Relaxed crystal structures

CsAs4O6I (P6/mmm), relaxed in vdW-DF3-opt2:
{"group": "P6/mmm", "cell": {"a": 5.342, "c": 9.633}, "sites": [["Cs", "1a", 0, 0, 0], ["As", "4h", "1/3", "2/3", 0.2991], ["O", "6i", 0.5, 0, 0.1967], ["I", "1b", 0, 0, 0.5]]}

CsAuAs4O6 (P6/mmm), relaxed in vdW-DF3-opt2:
{"group": "P6/mmm", "cell": {"a": 5.284, "c": 9.401}, "sites": [["Cs", "1a", 0, 0, 0], ["As", "4h", "1/3", "2/3", 0.3088], ["O", "6i", 0.5, 0, 0.2028], ["Au", "1b", 0, 0, 0.5]]}

BaAs4O6Te (P6/mmm), relaxed in vdW-DF3-opt2:
{"group": "P6/mmm", "cell": {"a": 5.269, "c": 8.474}, "sites": [["Ba", "1a", 0, 0, 0], ["As", "4h", "1/3", "2/3", 0.2984], ["O", "6i", 0.5, 0, 0.1727], ["Te", "1b", 0, 0, 0.5]]}

ArHgAs4O6 (P6/mmm), relaxed in vdW-DF3-opt2:
{"group": "P6/mmm", "cell": {"a": 5.34, "c": 11.44}, "sites": [["Hg", "1a", 0, 0, 0], ["As", "4h", "1/3", "2/3", 0.3062], ["O", "6i", 0.5, 0, 0.2252], ["Ar", "1b", 0, 0, 0.5]]}

As2O3 (P6/mmm), relaxed in vdW-DF3-opt2:
{"group": "P6/mmm", "cell": {"a": 5.33, "c": 9.446}, "sites": [["As", "4h", "1/3", "2/3", 0.2659], ["O", "6i", 0.5, 0, 0.1675]]}

KAs4O6Br (P6/mmm), relaxed in vdW-DF3-opt2:
{"group": "P6/mmm", "cell": {"a": 5.292, "c": 8.842}, "sites": [["K", "1a", 0, 0, 0], ["As", "4h", "1/3", "2/3", 0.292], ["O", "6i", 0.5, 0, 0.1796], ["Br", "1b", 0, 0, 0.5]]}
